Relaxed structures: BaSrSiO4

One point defect at a time was put into BaSrSiO4: O vacancy (site 2 of 3); Sr interstitial. The perfect cell has 56 atoms. Its lattice was held, and the atoms relaxed.

BaSrSiO4 (P21/m), relaxed in HSE06:
{"group": "P2_1/m", "cell": {"a": 5.646, "b": 5.838, "c": 7.231, "beta": 109.12}, "sites": [["Ba", "2e", 0.195, 0.25, 0.4237], ["O", "2e", 0.075, 0.75, 0.3243], ["O", "2e", 0.1101, 0.75, 0.9608], ["O", "4f", 0.452, 0.5275, 0.2468], ["Si", "2e", 0.2651, 0.75, 0.195], ["Sr", "2e", 0.3049, 0.25, 0.9713]]}

A neutral O vacancy (site 2 of 3) in BaSrSiO4 (P21/m), 56-atom cell, relaxed in HSE06:
55
Lattice="-3.3199 5.8385 -6.8116 3.3199 5.8385 6.8116 7.9722 0 -6.8826" pbc="T T T"
Ba 4.782 7.298 -10.79
O 2.669 7.298 -9.06
O 5.997 6.001 -8.572
O 5.997 8.595 -8.572
O 5.982 2.757 -8.544
O 0.363 6.001 -8.499
Si 7.009 7.298 -8.262
Si 6.92 1.46 -8.197
Si 1.304 7.298 -8.153
O 3.037 4.349 -7.118
Sr 4.183 7.298 -7.085
Sr 6.188 4.401 -6.681
Sr 6.188 10.195 -6.681
O 7.267 1.46 -6.606
Sr 0.536 4.366 -6.637
O 1.653 7.298 -6.561
O 7.224 7.298 -6.606
Si 3.367 4.371 -5.52
O 4.301 3.076 -5.159
O 4.302 5.676 -5.182
O 4.302 8.92 -5.182
O -1.333 5.672 -5.137
O 7.64 4.38 -4.665
O 7.64 10.216 -4.665
O 1.994 4.382 -4.626
Ba 2.493 7.298 -4
Ba 8.054 7.298 -3.996
Ba 2.459 1.46 -3.937
Ba -0.145 4.334 -2.896
Ba 5.534 4.369 -2.924
Ba 5.534 10.227 -2.924
O 5.955 7.298 -2.255
O 0.319 1.46 -2.217
O 3.683 2.756 -1.688
O 3.643 6 -1.717
O 9.302 6.001 -1.733
O 3.643 8.596 -1.717
Si 4.58 7.298 -1.364
O 0.717 4.373 -0.274
O 6.357 4.408 -0.306
O 0.717 10.223 -0.274
Sr 1.786 1.46 -0.204
Sr 1.772 7.298 -0.181
Sr 7.418 7.298 -0.242
Sr 3.856 4.392 0.175
O 4.905 7.298 0.236
Si 1.041 4.377 1.325
Si 6.687 4.386 1.291
Si 1.041 10.219 1.325
O 1.987 3.086 1.675
O 1.967 5.685 1.674
O 7.621 5.682 1.652
O 1.967 8.911 1.674
O 5.314 4.375 2.185
Ba 3.175 4.424 3.916

A neutral O vacancy (site 2 of 3) in BaSrSiO4 (P21/m), 56-atom cell, relaxed in PBEsol:
55
Lattice="-3.2771 5.7606 -6.7726 3.2771 5.7606 6.7726 7.9262 0 -6.8707" pbc="T T T"
Ba 4.757 7.201 -10.757
O 2.675 7.201 -9.04
O 5.948 5.898 -8.571
O 5.948 8.504 -8.571
O 5.927 2.743 -8.539
O 0.355 5.899 -8.481
Si 6.974 7.201 -8.263
Si 6.871 1.44 -8.19
Si 1.303 7.201 -8.131
O 3.043 4.292 -7.101
Sr 4.17 7.201 -7.066
Sr 6.158 4.345 -6.665
Sr 6.158 10.056 -6.665
O 7.214 1.44 -6.585
Sr 0.552 4.309 -6.605
O 7.164 7.201 -6.586
O 1.643 7.201 -6.525
Si 3.367 4.314 -5.49
O 4.307 3.013 -5.127
O -1.282 5.619 -5.093
O 4.306 5.625 -5.147
O 4.306 8.776 -5.147
O 1.985 4.324 -4.592
O 7.587 4.32 -4.647
O 7.587 10.081 -4.647
Ba 2.467 7.201 -3.987
Ba 7.988 7.201 -4.002
Ba 2.438 1.44 -3.929
Ba -0.126 4.274 -2.879
Ba 5.509 4.312 -2.92
Ba 5.509 10.089 -2.92
O 5.916 7.201 -2.275
O 0.324 1.44 -2.225
O 9.204 5.898 -1.767
O 3.632 2.742 -1.709
O 3.59 5.898 -1.735
O 3.59 8.504 -1.735
Si 4.533 7.201 -1.38
O 0.725 4.314 -0.284
O 6.32 4.349 -0.328
Sr 7.357 7.201 -0.26
O 0.725 10.088 -0.284
Sr 1.77 1.44 -0.212
Sr 1.754 7.201 -0.188
Sr 3.829 4.332 0.168
O 4.853 7.201 0.233
Si 1.042 4.318 1.328
Si 6.644 4.327 1.283
Si 1.042 10.084 1.328
O 7.584 5.628 1.645
O 1.995 3.022 1.679
O 1.973 5.632 1.68
O 1.973 8.769 1.68
O 5.262 4.317 2.181
Ba 3.151 4.367 3.894

A neutral O vacancy (site 2 of 3) in BaSrSiO4 (P21/m), 56-atom cell, relaxed in r2SCAN:
55
Lattice="-3.261 5.7971 -6.837 3.261 5.7971 6.837 7.9506 0 -6.9667" pbc="T T T"
Ba 4.765 7.246 -10.895
O 2.681 7.246 -9.124
O 5.949 2.751 -8.658
O 5.97 5.945 -8.683
O 5.97 8.548 -8.683
O 0.372 5.946 -8.58
Si 6.981 7.246 -8.373
Si 6.88 1.449 -8.308
Si 1.307 7.246 -8.231
O 3.092 4.321 -7.157
Sr 4.189 7.246 -7.138
Sr 6.179 4.368 -6.769
Sr 6.179 10.125 -6.769
O 7.204 1.449 -6.706
Sr 0.57 4.339 -6.692
O 7.166 7.246 -6.703
O 1.633 7.246 -6.629
Si 3.402 4.342 -5.55
O 4.329 3.042 -5.189
O 4.329 5.651 -5.208
O 4.329 8.842 -5.208
O -1.266 5.647 -5.137
O 7.624 4.346 -4.739
O 2.019 4.351 -4.669
O 7.624 10.147 -4.739
Ba 7.982 7.246 -4.076
Ba 2.429 1.449 -3.987
Ba 2.46 7.246 -4.045
Ba 5.544 4.34 -2.957
Ba 5.544 10.153 -2.957
Ba -0.096 4.302 -2.902
O 5.907 7.246 -2.293
O 0.311 1.449 -2.228
O 3.594 5.945 -1.767
O 9.21 5.945 -1.821
O 3.594 8.548 -1.767
O 3.633 2.75 -1.743
Si 4.525 7.246 -1.413
O 0.752 4.336 -0.26
O 6.353 4.375 -0.32
Sr 7.365 7.246 -0.268
O 0.752 10.157 -0.26
Sr 1.769 1.449 -0.204
Sr 1.757 7.246 -0.178
Sr 3.831 4.357 0.145
O 4.833 7.246 0.195
Si 1.054 4.343 1.348
Si 6.662 4.354 1.287
Si 1.054 10.149 1.348
O 7.59 5.654 1.648
O 1.995 3.049 1.7
O 1.973 5.656 1.698
O 1.973 8.837 1.698
O 5.28 4.345 2.168
Ba 3.165 4.394 3.935

A neutral O vacancy (site 2 of 3) in BaSrSiO4 (P21/m), 56-atom cell, relaxed in r2SCAN+D4:
55
Lattice="-3.1832 5.7718 -6.8263 3.1832 5.7718 6.8263 7.8937 0 -7.0191" pbc="T T T"
Ba 4.74 7.215 -10.944
O 2.699 7.215 -9.144
O 5.902 2.746 -8.726
O 5.93 5.912 -8.747
O 5.93 8.518 -8.747
O 0.391 5.912 -8.619
Si 6.825 1.443 -8.375
Si 6.936 7.215 -8.437
Si 1.318 7.215 -8.268
O 3.119 4.303 -7.171
Sr 4.186 7.215 -7.153
O 7.128 1.443 -6.767
Sr 6.139 4.346 -6.83
O 7.096 7.215 -6.761
Sr 6.139 10.083 -6.83
Sr 0.594 4.32 -6.724
O 1.622 7.215 -6.66
Si 3.409 4.324 -5.559
O 4.329 3.021 -5.197
O 4.328 5.635 -5.216
O 4.328 8.795 -5.216
O -1.196 5.631 -5.108
O 7.559 4.325 -4.792
O 7.559 10.105 -4.792
O 2.02 4.332 -4.694
Ba 2.413 7.215 -4.077
Ba 7.878 7.215 -4.138
Ba 2.39 1.443 -4.021
Ba 5.523 4.322 -2.98
Ba 5.523 10.107 -2.98
Ba -0.043 4.285 -2.888
O 5.845 7.215 -2.324
O 0.32 1.443 -2.225
O 9.085 5.911 -1.9
O 3.574 2.745 -1.792
O 3.531 5.912 -1.815
O 3.531 8.518 -1.815
Si 4.456 7.215 -1.461
O 6.302 4.355 -0.345
Sr 7.281 7.215 -0.292
Sr 1.754 1.443 -0.194
O 0.773 4.314 -0.248
Sr 1.744 7.215 -0.165
O 0.773 10.116 -0.248
Sr 3.777 4.337 0.103
O 4.744 7.215 0.153
Si 6.592 4.334 1.267
Si 1.054 4.323 1.365
Si 1.054 10.107 1.365
O 7.512 5.637 1.629
O 1.987 3.026 1.719
O 1.965 5.637 1.716
O 1.965 8.792 1.716
O 5.204 4.325 2.132
Ba 3.14 4.373 3.938

A neutral Sr interstitial in BaSrSiO4 (P21/m), 56-atom cell, relaxed in HSE06:
57
Lattice="-3.3199 5.8385 -6.8116 3.3199 5.8385 6.8116 7.9722 0 -6.8826" pbc="T T T"
Ba 4.706 7.298 -10.83
O 2.59 7.298 -8.979
O 5.842 2.776 -8.663
O 0.272 5.993 -8.582
O 5.964 5.989 -8.378
O 5.964 8.607 -8.378
Si 1.173 7.298 -8.182
Si 6.929 7.298 -8.154
O 3.065 4.574 -7.066
Sr 4.097 7.298 -7.109
O 7.102 1.46 -6.772
Sr 0.58 4.453 -6.665
Sr 6.147 4.315 -6.646
O 1.404 7.298 -6.572
O 7.378 7.298 -6.575
Sr 6.147 10.281 -6.646
Si 3.355 4.519 -5.461
Si 3.355 10.077 -5.461
O -1.288 5.711 -5.397
O 4.119 3.13 -5.089
O 4.485 5.674 -5.135
O 4.485 8.922 -5.135
O 7.722 4.307 -4.698
O 7.722 10.289 -4.698
O 1.976 4.77 -4.601
O 1.976 9.826 -4.601
Sr 0.177 7.298 -4.474
Ba 7.976 7.298 -4.064
Ba 2.414 1.46 -3.931
Ba 3.167 7.298 -3.716
Ba 5.674 4.206 -2.902
Ba -0.271 4.336 -2.884
Ba 5.674 10.39 -2.902
O 0.133 1.46 -2.406
O 6.088 7.298 -2.15
O 0.387 7.298 -2.127
O 9.162 5.982 -1.851
O 3.592 2.764 -1.77
O 3.835 6.002 -1.565
O 3.835 8.594 -1.565
Si 10.077 7.298 -1.548
Si 4.771 7.298 -1.196
Sr 1.555 1.46 -0.449
O 0.617 4.324 -0.367
O 0.617 10.272 -0.367
O 6.384 4.184 -0.255
Sr 1.851 7.298 -0.202
Sr 7.537 7.298 -0.09
Sr 3.9 4.305 0.146
O 5.09 7.298 0.382
Si 1.048 4.352 1.199
Si 1.048 10.244 1.199
O 2.032 3.046 1.414
O 2.012 5.617 1.561
O 2.012 8.979 1.561
O 7.439 5.627 1.722
Ba 3.048 4.422 3.927

A neutral Sr interstitial in BaSrSiO4 (P21/m), 56-atom cell, relaxed in PBEsol:
57
Lattice="-3.2771 5.7606 -6.7726 3.2771 5.7606 6.7726 7.9262 0 -6.8707" pbc="T T T"
Ba 4.689 7.201 -10.804
O 2.583 7.201 -9.032
O 5.762 2.763 -8.674
O 0.273 5.888 -8.509
O 5.926 5.891 -8.457
O 5.926 8.51 -8.457
Si 1.194 7.201 -8.153
Si 6.884 7.201 -8.17
O 3.08 4.451 -7.055
Sr 4.084 7.201 -7.118
O 6.968 1.44 -6.73
Sr 6.116 4.253 -6.67
Sr 6.116 10.148 -6.67
Sr 0.591 4.388 -6.595
O 7.303 7.201 -6.582
O 1.527 7.201 -6.545
Si 3.381 4.444 -5.439
Si 3.381 9.958 -5.439
O -1.267 5.667 -5.278
O 4.527 5.612 -5.162
O 4.527 8.79 -5.162
O 4.158 3.059 -5.033
O 7.625 4.229 -4.68
O 7.625 10.172 -4.68
O 2.009 4.735 -4.561
O 2.009 9.666 -4.561
Sr 0.282 7.201 -4.5
Ba 7.901 7.201 -4.072
Ba 2.418 1.44 -3.875
Ba 3.215 7.201 -3.725
Ba 5.623 4.205 -2.876
Ba -0.223 4.252 -2.891
Ba 5.623 10.197 -2.876
O 0.114 1.44 -2.403
O 0.379 7.201 -2.168
O 6.017 7.201 -2.164
O 9.039 5.878 -1.901
O 3.55 2.753 -1.737
O 3.767 5.898 -1.552
Si 9.952 7.201 -1.577
O 3.767 8.503 -1.552
Si 4.707 7.201 -1.178
Sr 1.497 1.44 -0.433
O 0.628 4.21 -0.364
O 0.628 10.192 -0.364
O 6.357 4.19 -0.283
Sr 1.826 7.201 -0.221
Sr 7.452 7.201 -0.11
Sr 3.868 4.253 0.178
O 5.027 7.201 0.41
Si 1.021 4.281 1.222
Si 1.021 10.121 1.222
O 2.01 2.974 1.494
O 1.98 5.565 1.571
O 1.98 8.837 1.571
O 7.435 5.582 1.74
Ba 3.054 4.389 3.881

A neutral Sr interstitial in BaSrSiO4 (P21/m), 56-atom cell, relaxed in r2SCAN:
57
Lattice="-3.261 5.7971 -6.837 3.261 5.7971 6.837 7.9506 0 -6.9667" pbc="T T T"
Ba 4.716 7.246 -10.946
O 2.608 7.246 -9.067
O 5.792 2.771 -8.78
O 0.295 5.937 -8.639
O 5.929 5.937 -8.528
O 5.929 8.555 -8.528
Si 1.195 7.246 -8.257
Si 6.886 7.246 -8.274
Sr 4.102 7.246 -7.162
O 3.13 4.51 -7.097
O 7.021 1.449 -6.869
Sr 6.132 4.287 -6.756
Sr 6.132 10.206 -6.756
Sr 0.62 4.427 -6.7
O 7.294 7.246 -6.684
O 1.443 7.246 -6.643
Si 3.405 4.475 -5.483
Si 3.405 10.017 -5.483
O -1.245 5.679 -5.405
O 4.541 5.635 -5.181
O 4.541 8.858 -5.181
O 4.157 3.087 -5.093
O 7.686 4.276 -4.781
O 7.686 10.217 -4.781
O 2.023 4.753 -4.633
O 2.023 9.74 -4.633
Sr 0.248 7.246 -4.508
Ba 7.887 7.246 -4.155
Ba 2.382 1.449 -3.955
Ba 3.196 7.246 -3.762
Ba 5.692 4.208 -2.919
Ba -0.231 4.308 -2.914
Ba 5.692 10.285 -2.919
O 0.107 1.449 -2.418
O 6.032 7.246 -2.176
O 0.368 7.246 -2.148
O 9.053 5.925 -1.943
O 3.556 2.759 -1.802
O 3.787 5.946 -1.582
Si 9.96 7.246 -1.635
O 3.787 8.547 -1.582
Si 4.717 7.246 -1.212
Sr 1.53 1.449 -0.457
O 0.633 4.306 -0.366
O 0.633 10.187 -0.366
O 6.391 4.186 -0.26
Sr 1.825 7.246 -0.215
Sr 7.477 7.246 -0.104
Sr 3.881 4.268 0.137
O 5.028 7.246 0.37
Si 1.042 4.328 1.21
Si 1.042 10.165 1.21
O 2.016 3.017 1.432
O 2.001 5.595 1.58
O 2.001 8.898 1.58
O 7.418 5.609 1.744
Ba 3.03 4.387 3.923

A neutral Sr interstitial in BaSrSiO4 (P21/m), 56-atom cell, relaxed in r2SCAN+D4:
57
Lattice="-3.1832 5.7718 -6.8263 3.1832 5.7718 6.8263 7.8937 0 -7.0191" pbc="T T T"
Ba 4.676 7.215 -11.021
O 2.661 7.215 -9.071
O 5.718 2.768 -8.873
O 0.35 5.907 -8.62
O 5.824 5.896 -8.629
O 5.824 8.534 -8.629
Si 6.793 7.215 -8.429
Si 1.255 7.215 -8.249
O 3.191 4.455 -7.067
Sr 4.134 7.215 -7.136
O 6.936 1.443 -6.96
Sr 6.069 4.281 -6.844
O 7.152 7.215 -6.809
Sr 6.069 10.149 -6.844
Sr 0.671 4.397 -6.699
O 1.529 7.215 -6.637
Si 3.439 4.44 -5.446
O -1.196 5.653 -5.443
Si 3.439 9.989 -5.446
O 4.563 5.611 -5.149
O 4.563 8.818 -5.149
O 4.189 3.055 -5.048
O 7.606 4.257 -4.864
O 7.606 10.173 -4.864
O 2.045 4.714 -4.621
O 2.045 9.715 -4.621
Sr 0.258 7.215 -4.514
Ba 7.732 7.215 -4.265
Ba 2.377 1.443 -3.951
Ba 3.175 7.215 -3.767
Ba 5.728 4.202 -2.902
Ba -0.229 4.296 -2.936
Ba 5.728 10.227 -2.902
O 0.091 1.443 -2.445
O 0.386 7.215 -2.163
O 5.972 7.215 -2.187
O 8.902 5.89 -2.047
O 3.534 2.751 -1.793
Si 9.801 7.215 -1.742
O 3.739 5.914 -1.595
O 3.739 8.515 -1.595
Si 4.662 7.215 -1.222
Sr 1.508 1.443 -0.492
O 0.612 4.31 -0.396
O 0.612 10.119 -0.396
O 6.374 4.203 -0.241
Sr 1.777 7.215 -0.229
Sr 7.404 7.215 -0.098
Sr 3.854 4.261 0.127
O 4.965 7.215 0.362
Si 1.016 4.315 1.179
Si 1.016 10.114 1.179
O 1.987 3.005 1.383
O 1.968 5.58 1.565
O 1.968 8.85 1.565
O 7.372 5.602 1.778
Ba 2.954 4.362 3.891
